Relaxed point defects in SrCu2O2 (I41/amd)

Each is one defect in a periodic cell, named by the atoms that it adds and removes. Nearby atoms may have rearranged, and its site needn't be the most stable one. Unless it was free, the lattice is the bulk crystal's, which may come from another functional.

One O vacancy (Cu20O19Sr10, charge +2), relaxed in r2SCAN:
49
Lattice="0 0 9.7962 -8.1875 -2.7292 4.8981 2.7292 -8.1875 4.8981" pbc="T T T"
Cu 0.002 -0.344 0.418
Cu -1.309 -1.186 2.372
O 0.017 -1.247 3.633
Sr 0.025 -4.083 3.682
Cu -2.694 -2.719 4.898
O -2.814 -6.815 6.123
Sr -0.211 -6.753 6.122
O -0.007 -4.097 6.149
O -5.451 -3.998 6.117
Sr 0.024 -1.375 6.11
O -2.681 -1.338 6.113
Cu -6.857 -3.909 7.265
Cu -1.34 -9.514 7.36
Cu -4.108 -4.052 7.368
Cu -1.36 -4.062 7.401
Cu 1.343 -4.104 7.396
O 0.024 -6.798 8.549
O -2.731 -9.541 8.563
Sr -2.79 -6.808 8.61
O -2.748 -4.06 8.594
Sr -2.717 -1.331 8.582
O 0.01 -1.292 8.595
O -5.476 -7 8.703
Cu -5.464 -8.834 9.219
Cu 0.001 -2.82 9.628
Cu 0.044 -8.158 9.777
Cu -0.005 -5.438 9.791
Cu -5.446 -2.756 9.788
Cu -5.462 -5.615 9.902
Sr -2.538 -9.49 11.002
O -5.455 -4.14 11.003
Sr -2.739 -4.083 11.023
O 0.005 -4.049 11.004
O -2.717 -1.252 11.019
O -2.747 -6.835 11.052
Cu 1.327 -6.827 12.192
Cu -4.102 -6.841 12.286
Cu -1.371 -6.782 12.27
O -2.739 -9.565 13.461
Sr -5.452 -9.486 13.519
O -5.47 -6.827 13.514
O 0.017 -6.78 13.477
Sr -5.451 -4.058 13.46
O -2.709 -4.074 13.465
Cu -2.768 -8.187 14.683
Cu -2.776 -5.458 14.67
O -5.461 -9.591 15.897
Sr -5.473 -6.787 15.977
Cu -4.054 -9.571 17.085
